Relaxed structures: amorphous Al0.5Ga0.5O0.91N0.39 on GaN

The learned potential PET-MAD made the insulator by melting and quenching. DFT then relaxed each cell, the stacks only partly.

A periodic stack with two interfaces, and hydrogen caps where the channel is cut (Al30Ga150H18N146O60), relaxed in r2SCAN:
404
Lattice="9.5674 5.5237 0 -9.5674 5.5237 0 0 0 48.2395" pbc="T T T"
Ga -1.561 2.749 -0.002
Ga -6.358 5.575 0.044
Ga -1.59 8.267 -0.003
Ga 1.641 2.782 0.077
Ga 0.029 5.545 0.139
N 0.043 1.811 0.576
N -7.946 4.624 0.624
N -4.786 4.605 0.608
N 1.665 4.644 0.63
N 4.825 4.596 0.635
N 0.07 7.408 0.624
N 3.244 7.382 0.635
N -3.156 1.848 0.65
N 3.227 1.869 0.678
N -1.539 4.572 0.679
N -3.162 7.322 0.65
N -1.545 10.096 0.67
Ga -3.188 1.841 2.59
Ga -0.001 1.832 2.575
Ga -7.976 4.607 2.587
Ga -4.782 4.602 2.58
Ga -1.595 4.595 2.613
Ga 1.611 4.613 2.602
Ga 4.789 4.602 2.582
Ga -6.367 7.37 2.616
Ga -3.188 7.359 2.589
Ga 0.008 7.382 2.594
Ga 3.197 7.367 2.591
Ga -1.589 10.123 2.598
N 0 0 3.237
N -4.784 2.762 3.237
N -1.595 2.762 3.237
N 1.595 2.762 3.237
N 4.784 2.762 3.237
N -6.378 5.524 3.237
N -3.189 5.524 3.237
N 0 5.524 3.237
N 3.189 5.524 3.237
N 6.378 5.524 3.237
N -1.595 8.286 3.237
N 1.595 8.286 3.237
Ga 0 0 5.194
Ga -4.784 2.762 5.194
Ga -1.595 2.762 5.194
Ga 1.595 2.762 5.194
Ga 4.784 2.762 5.194
Ga -6.378 5.524 5.194
Ga -3.189 5.524 5.194
Ga 0 5.524 5.194
Ga 3.189 5.524 5.194
Ga 6.378 5.524 5.194
Ga -1.595 8.286 5.194
Ga 1.595 8.286 5.194
N -3.189 1.841 5.835
N 0 1.841 5.835
N 3.189 1.841 5.835
N -7.973 4.603 5.835
N -4.784 4.603 5.835
N -1.595 4.603 5.835
N 1.595 4.603 5.835
N 4.784 4.603 5.835
N 7.973 4.603 5.835
N -3.189 7.365 5.835
N 0 7.365 5.835
N 3.189 7.365 5.835
Ga -3.189 1.841 7.792
Ga 0 1.841 7.792
Ga 3.189 1.841 7.792
Ga -7.973 4.603 7.792
Ga -4.784 4.603 7.792
Ga -1.595 4.603 7.792
Ga 1.595 4.603 7.792
Ga 4.784 4.603 7.792
Ga 7.973 4.603 7.792
Ga -3.189 7.365 7.792
Ga 0 7.365 7.792
Ga 3.189 7.365 7.792
N 0 0 8.432
N -4.784 2.762 8.432
N -1.595 2.762 8.432
N 1.595 2.762 8.432
N 4.784 2.762 8.432
N -6.378 5.524 8.432
N -3.189 5.524 8.432
N 0 5.524 8.432
N 3.189 5.524 8.432
N 6.378 5.524 8.432
N -1.595 8.286 8.432
N 1.595 8.286 8.432
Ga 0 0 10.389
Ga -4.784 2.762 10.389
Ga -1.595 2.762 10.389
Ga 1.595 2.762 10.389
Ga 4.784 2.762 10.389
Ga -6.378 5.524 10.389
Ga -3.189 5.524 10.389
Ga 0 5.524 10.389
Ga 3.189 5.524 10.389
Ga 6.378 5.524 10.389
Ga -1.595 8.286 10.389
Ga 1.595 8.286 10.389
N -3.189 1.841 11.029
N 0 1.841 11.029
N 3.189 1.841 11.029
N -7.973 4.603 11.029
N -4.784 4.603 11.029
N -1.595 4.603 11.029
N 1.595 4.603 11.029
N 4.784 4.603 11.029
N 7.973 4.603 11.029
N -3.189 7.365 11.029
N 0 7.365 11.029
N 3.189 7.365 11.029
H -3.189 1.841 12.049
H 0 1.841 12.049
H 3.189 1.841 12.049
H -7.973 4.603 12.049
H -1.595 4.603 12.049
H 4.784 4.603 12.049
H -3.189 7.365 12.049
H 0 7.365 12.049
H 3.189 7.365 12.049
H -3.189 1.841 16.009
H 0 1.841 16.009
H 3.189 1.841 16.009
H -7.973 4.603 16.009
H -1.595 4.603 16.009
H 4.784 4.603 16.009
H -3.189 7.365 16.009
H 0 7.365 16.009
H 3.189 7.365 16.009
N -3.189 1.841 17.029
N 0 1.841 17.029
N 3.189 1.841 17.029
N -7.973 4.603 17.029
N -4.784 4.603 17.029
N -1.595 4.603 17.029
N 1.595 4.603 17.029
N 4.784 4.603 17.029
N 7.973 4.603 17.029
N -3.189 7.365 17.029
N 0 7.365 17.029
N 3.189 7.365 17.029
Ga 0 0 17.669
Ga -4.784 2.762 17.669
Ga -1.595 2.762 17.669
Ga 1.595 2.762 17.669
Ga 4.784 2.762 17.669
Ga -6.378 5.524 17.669
Ga -3.189 5.524 17.669
Ga 0 5.524 17.669
Ga 3.189 5.524 17.669
Ga 6.378 5.524 17.669
Ga -1.595 8.286 17.669
Ga 1.595 8.286 17.669
N 0 0 19.626
N -4.784 2.762 19.626
N -1.595 2.762 19.626
N 1.595 2.762 19.626
N 4.784 2.762 19.626
N -6.378 5.524 19.626
N -3.189 5.524 19.626
N 0 5.524 19.626
N 3.189 5.524 19.626
N 6.378 5.524 19.626
N -1.595 8.286 19.626
N 1.595 8.286 19.626
Ga -3.189 1.841 20.266
Ga 0 1.841 20.266
Ga 3.189 1.841 20.266
Ga -7.973 4.603 20.266
Ga -4.784 4.603 20.266
Ga -1.595 4.603 20.266
Ga 1.595 4.603 20.266
Ga 4.784 4.603 20.266
Ga 7.973 4.603 20.266
Ga -3.189 7.365 20.266
Ga 0 7.365 20.266
Ga 3.189 7.365 20.266
N -3.189 1.841 22.223
N 0 1.841 22.223
N 3.189 1.841 22.223
N -7.973 4.603 22.223
N -4.784 4.603 22.223
N -1.595 4.603 22.223
N 1.595 4.603 22.223
N 4.784 4.603 22.223
N 7.973 4.603 22.223
N -3.189 7.365 22.223
N 0 7.365 22.223
N 3.189 7.365 22.223
Ga 0 0 22.863
Ga -4.784 2.762 22.863
Ga -1.595 2.762 22.863
Ga 1.595 2.762 22.863
Ga 4.784 2.762 22.863
Ga -6.378 5.524 22.863
Ga -3.189 5.524 22.863
Ga 0 5.524 22.863
Ga 3.189 5.524 22.863
Ga 6.378 5.524 22.863
Ga -1.595 8.286 22.863
Ga 1.595 8.286 22.863
N 0 0 24.82
N -4.784 2.762 24.82
N -1.595 2.762 24.82
N 1.595 2.762 24.82
N 4.784 2.762 24.82
N -6.378 5.524 24.82
N -3.189 5.524 24.82
N 0 5.524 24.82
N 3.189 5.524 24.82
N 6.378 5.524 24.82
N -1.595 8.286 24.82
N 1.595 8.286 24.82
Ga 1.58 4.614 25.434
Ga 0 7.368 25.449
Ga -0.019 1.831 25.466
Ga -3.194 1.852 25.514
Ga -7.974 4.612 25.483
Ga -4.801 4.592 25.496
Ga -1.596 4.593 25.475
Ga 4.776 4.596 25.479
Ga -6.369 7.358 25.471
Ga -3.198 7.374 25.476
Ga 3.183 7.368 25.477
Ga -1.584 10.129 25.453
N -0.054 1.818 27.412
N 3.171 1.837 27.412
N -7.99 4.625 27.428
N -1.638 4.577 27.426
N 1.495 4.623 27.363
N 4.727 4.597 27.449
N 7.983 4.612 27.376
N 3.122 7.346 27.421
N -3.236 7.383 27.434
N -0.031 7.385 27.37
N -4.844 4.564 27.461
N 6.341 7.371 27.494
Ga 1.538 2.768 27.88
Ga -3.235 5.506 27.965
Ga 3.091 5.497 27.995
Ga 6.37 5.502 27.995
Ga -0.095 5.577 28.049
Ga -1.616 8.296 28.019
Ga 1.544 8.306 28.043
Ga 9.553 5.526 28.104
Ga -1.611 2.744 28.179
Ga 4.732 2.765 28.167
Ga -6.417 5.52 28.154
Ga 4.702 8.239 28.188
O 1.555 2.926 29.728
O 6.587 5.053 29.764
O -3.326 5.554 29.827
O -1.407 8.343 29.846
O 2.793 5.357 29.868
O 1.379 8.49 29.89
O -1.413 2.761 29.979
N -0.179 5.765 29.976
O 4.39 8.045 29.973
O 0.014 10.892 30.004
N 4.54 2.635 30.13
N -6.504 5.7 30.097
Ga 1.153 4.58 30.53
Al 2.752 1.989 30.564
Al -4.7 6.266 30.693
Al -1.487 9.954 30.684
Al 1.583 10.065 30.79
Ga 5.328 4.216 30.928
Ga -1.828 5.42 30.923
Ga 3.419 6.82 30.853
Al -0.026 7.546 30.875
Al -1.119 2.788 31.664
O 4.698 5.792 31.806
O -0.239 9.21 31.791
O 1.815 6.96 31.861
O 0.446 3.67 32.039
O 6.874 4.561 32.13
O -1.375 6.816 32.109
O -2.262 4.057 32.152
O 2.572 1.841 32.252
O -4.137 6.389 32.274
O 1.984 9.688 32.642
Al 6.218 6.219 32.737
O -1.669 1.54 32.862
Al -2.783 6.857 33.187
Al 2.05 7.983 33.246
Ga 1.75 2.999 33.26
O 5.322 7.928 33.441
Ga 0.165 9.735 33.47
Al -3.133 3.81 33.669
O 0.564 8.072 34.296
O -2.919 5.509 34.355
O 2.481 4.082 34.528
O 5.961 5.637 34.464
O 2.846 7.07 34.525
O -2.93 8.127 34.453
O 0.471 2.448 34.612
Al -1.086 1.642 34.753
N 8.779 5.129 34.803
Al 7.007 4.294 34.939
Ga 4.618 6.93 34.899
N -2.252 3.193 35.201
O 0.076 5.351 35.302
Al 1.072 3.884 35.491
Ga 1.179 6.861 35.578
Ga -1.719 4.997 35.717
Ga -3.422 7.412 36.167
O 2.217 9.572 36.179
Ga 0.394 10.325 36.328
O 6.521 3.772 36.633
O -1.171 1.527 36.724
Ga -2.87 2.374 36.825
O -5.012 6.364 36.767
N 4.818 7.267 36.773
O 1.335 0.859 36.957
Ga -6.654 5.542 37.107
N -2.366 6.145 37.101
O 0.994 3.657 37.239
N 1.719 6.84 37.359
Ga 3.005 8.242 37.419
Al 0.25 2.057 37.668
O -0.389 9.59 37.733
Ga -4.188 5.123 38.008
Ga 4.996 5.79 37.999
Al -2.048 9.727 38.083
O -3.096 3.542 38.224
Ga 1.887 5.14 38.17
N -6.037 4.342 38.543
N 3.682 4.743 38.623
N 6.672 5.68 38.791
Ga -2.003 6.519 38.926
O -2.355 8.38 39.246
O -0.007 1.928 39.33
N -3.585 5.718 39.691
O -1.106 5.011 39.774
Ga -2.695 3.99 39.99
O 1.503 4.526 39.975
Ga 3.295 4.106 40.317
Ga -6.48 4.508 40.435
Ga 6.984 6.415 40.436
Al -3.242 8.851 40.703
Al 0.428 1.457 40.893
Al 0.104 4.767 41.019
N 4.532 2.826 41.071
O -7.59 6.092 41.143
Ga -4.299 6.515 41.19
N -3.029 2.653 41.31
O 2.555 8.565 41.346
O 6.462 4.864 41.538
O -1.065 0.768 41.552
O -2.651 7.522 41.737
N 0.089 3.021 42.038
N -5.144 5.076 42.046
N 0.104 6.203 42.162
O 2.861 4.655 42.321
Al -1.62 2.259 42.654
Al -4.16 3.513 42.673
Al -1.251 7.251 42.77
Ga 4.292 3.385 42.903
Ga -6.738 5.892 42.896
Al 7.2 4.8 43.141
Al 1.607 5.873 43.078
Al 2.543 8.646 43.072
Ga 1.526 3.158 43.175
O -1.11 9.058 43.536
N 2.992 2.122 43.797
O -2.703 3.432 43.765
O 4.217 8.297 43.766
N -7.628 4.624 43.89
O 7.685 6.375 43.915
N 5.706 3.934 44.029
O 2.092 7.212 44.068
O -2.095 6.626 44.198
O 1.236 4.596 44.278
Ga -3.264 7.919 45.205
Al 3.404 7.582 45.396
Ga -0.77 9.272 45.383
Ga -3.116 3.573 45.595
Al -7.795 4.787 45.644
Al 3.152 2.043 45.697
Ga 4.965 4.716 45.698
Al 7.924 6.361 45.685
Al -1.434 6.123 45.772
Al 1.669 4.799 45.922
N 3.301 5.724 46.192
N -0.022 10.835 46.165
O -4.681 2.709 46.321
N 4.745 2.758 46.298
N -1.607 7.937 46.345
O -1.668 2.487 46.35
O 1.884 3.088 46.45
N -2.91 5.249 46.363
N 6.58 5.359 46.371
O -6.688 5.951 46.421
O 2.125 8.655 46.373
O 0.135 5.542 46.472
Ga -4.732 2.76 48.21
Ga -3.161 5.477 48.192
Ga 6.443 5.506 48.225
Ga 3.3 5.575 48.188
Ga -4.724 8.267 48.222
Ga 1.689 8.318 48.217
Ga 0.007 10.988 48.165
